Relaxed structures from a DFT study of these cases:
- rutile TiO2 with 1 Ga for Ti and 1 V for Ti in 8 formula units; lowest arrangement found, stress-free
- anatase TiO2 with 1 Ga for Ti and 1 V for Ti in 8 formula units; lowest arrangement found, stress-free
- α-PbO2-type TiO2 with 1 Ga for Ti and 1 V for Ti in 8 formula units; lowest arrangement found, stress-free

They can include metastable forms, forms that only their symmetry keeps from distorting, and reference structures, such as a clean host or a free molecule. Many lattices were held, and may come from another functional. Learned potentials proposed many of the starting structures, and made any amorphous part.

A crystal, started in the rutile structure (1 Ga, 16 O, 6 Ti and 1 V atoms), loosely relaxed in PBEsol with the lattice free:
24
Lattice="4.5678 4.5645 0.0041 4.6273 -4.6241 0.0008 -4.6007 0.0277 -5.8682" pbc="T T T"
O 1.376 1.347 -5.853
O -1.374 -1.396 -5.823
Ti 0.042 -0.101 -5.821
Ti 2.476 -2.257 -4.409
O 0.909 -0.939 -4.394
O -0.894 0.878 -4.405
Ti 2.115 2.352 -4.433
O 0.832 3.685 -4.366
O 3.706 0.844 -4.311
O 1.371 -3.277 -2.953
O 3.226 -1.429 -2.953
Ti -0.059 -0.057 -2.925
V 4.539 0.207 -2.94
O 1.381 1.373 -2.935
O 3.151 3.162 -2.934
O 3.71 0.838 -1.558
O 3.743 -3.761 -1.456
Ga 2.363 -2.332 -1.456
O 0.901 -0.926 -1.466
O 5.47 -0.943 -1.511
Ti 2.133 2.349 -1.501
Ti 0.098 -0.005 -0.072
O 1.404 1.375 -0.001
O 3.184 3.161 -0.02

A crystal, started in the rutile structure (1 Ga, 16 O, 6 Ti and 1 V atoms), loosely relaxed in PBEsol with the lattice free:
24
Lattice="4.5955 4.5928 0.0033 4.6103 -4.6076 0.0024 -4.6066 0.0069 -5.8592" pbc="T T T"
O 3.182 -1.366 -5.851
O 1.385 1.41 -5.854
Ti -4.522 0.059 -5.848
Ga 2.212 -2.247 -4.379
O 3.679 0.904 -4.401
Ti 2.401 2.376 -4.447
O 0.867 3.704 -4.408
O 0.821 -0.847 -4.331
O -0.907 0.916 -4.311
V -0.006 0.28 -2.965
O 1.352 -3.215 -2.912
O 3.175 -1.374 -2.897
Ti 4.518 -0.062 -2.941
O 1.335 1.386 -2.93
O 3.153 3.196 -2.935
O 3.707 -3.72 -1.57
Ti 2.106 -2.262 -1.529
O 0.839 -0.879 -1.519
O 5.489 -0.91 -1.456
O 3.694 0.9 -1.44
Ti 2.458 2.351 -1.412
O 5.969 -3.201 -0.024
O 3.188 -1.389 -0.023
Ti 4.705 -0.066 -0.021

A crystal, started in the rutile structure (1 Ga, 16 O, 6 Ti and 1 V atoms), relaxed in PBEsol with the lattice free:
24
Lattice="4.6317 4.6304 -0.0019 4.5705 -4.5691 -0.0006 -4.5995 -0.0298 -5.8657" pbc="T T T"
O 3.187 -1.365 -5.854
O 1.342 -3.225 -5.843
O -1.427 -1.408 -5.785
O 1.459 1.437 -5.825
Ti 2.27 -2.388 -4.494
O 0.906 -0.888 -4.407
O -0.87 0.906 -4.408
O 3.698 0.92 -4.393
V 2.359 2.597 -4.428
O 0.955 3.671 -4.403
O 3.199 3.201 -3.052
Ti 0.163 0.138 -2.961
O 1.436 1.418 -2.993
O 1.367 -3.196 -2.943
O 3.169 -1.387 -2.916
Ti 4.438 0.022 -2.89
Ti 2.174 -2.294 -1.562
O 3.662 -3.669 -1.494
O 0.877 -0.895 -1.469
O 5.485 -0.846 -1.475
Ga 2.284 2.308 -1.472
O 3.709 0.927 -1.449
Ti 4.781 0.109 -0.003
Ti 9.049 0.097 -0.032

A crystal, started in the rutile structure (1 Ga, 16 O, 6 Ti and 1 V atoms), relaxed in r2SCAN+rVV10 with the lattice free:
24
Lattice="4.6191 4.6165 -0.0025 4.5583 -4.5556 -0.0007 -4.5867 -0.0294 -5.8845" pbc="T T T"
O 1.341 -3.215 -5.865
O 3.178 -1.363 -5.883
O 1.45 1.43 -5.852
O -1.423 -1.405 -5.798
Ti 2.263 -2.368 -4.509
O 0.906 -0.884 -4.421
O -0.868 0.906 -4.422
O 3.682 0.921 -4.409
V 2.363 2.585 -4.434
O 0.954 3.654 -4.417
O 3.191 3.196 -3.059
O 1.362 -3.19 -2.953
Ti 0.159 0.138 -2.97
O 1.433 1.417 -2.998
O 3.161 -1.383 -2.929
Ti 4.432 0.024 -2.897
Ti 2.169 -2.294 -1.565
O 3.654 -3.655 -1.496
O 0.877 -0.892 -1.477
O 5.469 -0.848 -1.478
O 3.693 0.927 -1.457
Ga 2.275 2.299 -1.475
Ti 4.759 0.108 -0.005
Ti 9.032 0.097 -0.031

A crystal, started in the rutile structure (1 Ga, 16 O, 6 Ti and 1 V atoms), relaxed in LDA with the lattice free:
24
Lattice="4.5768 4.5756 -0.0033 4.5263 -4.525 -0.0007 -4.549 -0.0236 -5.821" pbc="T T T"
O 1.328 -3.193 -5.802
O 3.158 -1.351 -5.813
O 1.438 1.42 -5.774
O -1.404 -1.389 -5.748
Ti 2.257 -2.34 -4.454
O 0.895 -0.887 -4.374
O -0.867 0.894 -4.376
O 3.646 0.921 -4.36
V 2.337 2.547 -4.392
O 0.939 3.634 -4.37
O 1.419 1.404 -2.979
O 3.169 3.172 -3.024
O 1.35 -3.17 -2.921
O 3.137 -1.376 -2.901
Ti 4.412 0.025 -2.876
Ti 0.148 0.124 -2.937
O 3.623 -3.63 -1.485
Ti 2.161 -2.279 -1.541
O 0.871 -0.887 -1.455
O 5.429 -0.848 -1.467
Ga 2.258 2.28 -1.461
O 3.662 0.916 -1.438
Ti 4.706 0.094 -0.007
Ti 8.974 0.095 -0.029

A crystal, started in the columbite structure (GaTi6VO16), loosely relaxed in PBEsol with the lattice free:
{"group": "C2", "cell": {"a": 9.03, "b": 11.014, "c": 4.86, "beta": 90.03}, "sites": [["Ga", "2b", 0, 0.4166, 0.5], ["O", "4c", 0.1121, 0.5598, 0.6861], ["O", "4c", 0.114, 0.4421, 0.1664], ["O", "4c", 0.1142, 0.9404, 0.1682], ["O", "4c", 0.1156, 0.0584, 0.6683], ["O", "4c", 0.1266, 0.6853, 0.1614], ["O", "4c", 0.1355, 0.8077, 0.6674], ["O", "4c", 0.1367, 0.1896, 0.1671], ["O", "4c", 0.1402, 0.304, 0.6708], ["Ti", "2a", 0, 0.0795, 0], ["Ti", "2b", 0, 0.9091, 0.5], ["Ti", "4c", 0.2413, 0.34, 0.0004], ["Ti", "4c", 0.2447, 0.1652, 0.4926], ["V", "2a", 0, 0.5912, 0]]}

A crystal, started in the columbite structure (GaTi6VO16), loosely relaxed in PBEsol with the lattice free:
{"group": "C2", "cell": {"a": 9.05, "b": 11.005, "c": 4.857, "beta": 90.11}, "sites": [["Ga", "2a", 0, 0.0818, 0], ["O", "4c", 0.1102, 0.56, 0.6826], ["O", "4c", 0.1136, 0.4444, 0.1707], ["O", "4c", 0.1163, 0.9406, 0.171], ["O", "4c", 0.1168, 0.0611, 0.6641], ["O", "4c", 0.1253, 0.6879, 0.16], ["O", "4c", 0.1364, 0.8106, 0.6659], ["O", "4c", 0.1368, 0.3086, 0.6697], ["O", "4c", 0.1399, 0.1935, 0.165], ["Ti", "2b", 0, 0.4135, 0.5], ["Ti", "2b", 0, 0.9136, 0.5], ["Ti", "4c", 0.2411, 0.1636, 0.4857], ["Ti", "4c", 0.2473, 0.3416, 0.0069], ["V", "2a", 0, 0.5941, 0]]}

A crystal, started in the columbite structure (1 Ga, 16 O, 6 Ti and 1 V atoms), loosely relaxed in PBEsol with the lattice free:
24
Lattice="-0.0106 -0.0043 4.8562 4.5199 5.4989 -0.0146 -4.5237 5.502 0.0049" pbc="T T T"
O 3.492 4.916 0.313
O -1.271 2.205 0.385
O -1.081 4.926 0.386
O -1.248 7.687 0.407
Ti 0.03 1.058 1.184
Ti 2.184 3.785 1.153
Ti -0.077 6.565 1.218
Ti -2.264 3.775 1.27
O 1.222 2.203 2.004
O 1.019 4.916 2.023
O 1.204 7.696 2.005
O -3.534 4.94 2.095
O -1.275 3.479 2.831
O -1.04 6.214 2.813
O 3.451 6.213 2.786
O -1.151 9.067 2.832
Ti -0.049 4.7 3.63
Ti 2.26 7.31 3.603
Ga -2.319 7.373 3.652
V -0.021 10.093 3.658
O 1.2 3.49 4.443
O 1.114 9.02 4.405
O -3.567 6.179 4.466
O 1.014 6.222 4.457

A crystal, started in the columbite structure (GaTi6VO16), loosely relaxed in PBEsol with the lattice free:
{"group": "C2", "cell": {"a": 9.036, "b": 11.01, "c": 4.856, "beta": 90.08}, "sites": [["Ga", "2a", 0, 0.9191, 0], ["O", "4c", 0.1106, 0.5602, 0.1829], ["O", "4c", 0.1136, 0.4448, 0.6708], ["O", "4c", 0.115, 0.9428, 0.6652], ["O", "4c", 0.1178, 0.0628, 0.1712], ["O", "4c", 0.1254, 0.6877, 0.661], ["O", "4c", 0.1367, 0.3088, 0.171], ["O", "4c", 0.1379, 0.1918, 0.6656], ["O", "4c", 0.1388, 0.8081, 0.167], ["Ti", "2a", 0, 0.4111, 0], ["Ti", "2b", 0, 0.0857, 0.5], ["Ti", "4c", 0.2466, 0.8442, 0.4892], ["Ti", "4c", 0.2479, 0.1678, 0.9881], ["V", "2b", 0, 0.5922, 0.5]]}

A crystal, started in the columbite structure (1 Ga, 16 O, 6 Ti and 1 V atoms), relaxed in PBEsol with the lattice free:
24
Lattice="0.0116 0.0006 4.8578 4.5458 5.5249 0.0114 -4.4885 5.4773 -0.01" pbc="T T T"
O -1.273 7.602 0.328
O -1.268 2.11 0.375
O -1.057 4.864 0.391
O 3.458 4.875 0.362
Ga -0.056 0.884 1.217
Ti -2.258 3.671 1.173
Ti 2.241 3.732 1.177
Ti 0.011 6.495 1.156
O -3.503 4.824 2.002
O 0.989 4.87 2.024
O 1.195 7.602 2.028
O 1.229 2.115 2.097
O -1.242 3.393 2.805
O -1.237 8.861 2.79
O -1.124 6.19 2.851
O 3.483 6.153 2.866
Ti -0.018 4.525 3.641
V -2.333 7.238 3.572
Ti -0.021 9.975 3.574
Ti 2.316 7.31 3.657
O -3.405 6.193 4.394
O 1.005 6.16 4.443
O 1.199 3.389 4.45
O 1.232 8.929 4.451

A crystal, started in the columbite structure (1 Ga, 16 O, 6 Ti and 1 V atoms), loosely relaxed in r2SCAN+rVV10 with the lattice free:
24
Lattice="0.0106 0.0003 4.8607 4.5393 5.5215 0.0103 -4.4848 5.4762 -0.0095" pbc="T T T"
O -1.272 7.603 0.325
O -1.258 2.11 0.373
O -1.061 4.865 0.389
O 3.452 4.878 0.363
Ga -0.057 0.887 1.219
Ti -2.26 3.672 1.175
Ti 2.24 3.731 1.178
Ti 0.01 6.493 1.156
O -3.498 4.83 2.002
O 0.989 4.871 2.026
O 1.19 7.603 2.028
O 1.22 2.113 2.103
O -1.239 3.388 2.806
O -1.234 8.857 2.79
O 3.474 6.146 2.858
O -1.13 6.186 2.851
Ti -0.019 4.521 3.644
V -2.336 7.23 3.574
Ti -0.023 9.975 3.577
Ti 2.314 7.303 3.66
O -3.402 6.188 4.402
O 1.005 6.152 4.447
O 1.193 3.383 4.454
O 1.224 8.919 4.454

A crystal, started in the columbite structure (1 Ga, 16 O, 6 Ti and 1 V atoms), loosely relaxed in LDA with the lattice free:
24
Lattice="0.012 0.0005 4.8213 4.5073 5.4672 0.0118 -4.4537 5.4229 -0.0106" pbc="T T T"
O -1.268 7.522 0.322
O -1.252 2.09 0.375
O -1.049 4.821 0.39
O 3.43 4.827 0.359
Ga -0.052 0.875 1.205
Ti -2.242 3.627 1.168
Ti 2.22 3.689 1.169
Ti 0.004 6.423 1.154
O -3.474 4.781 1.986
O 0.98 4.824 2.006
O 1.186 7.529 2.015
O 1.216 2.093 2.074
O -1.231 3.358 2.786
O -1.111 6.124 2.828
O 3.456 6.088 2.841
O -1.232 8.765 2.77
V -2.318 7.173 3.547
Ti -0.021 9.88 3.549
Ti -0.021 4.49 3.616
Ti 2.294 7.238 3.631
O 1.191 3.347 4.411
O -3.385 6.124 4.359
O 0.997 6.094 4.408
O 1.222 8.834 4.419
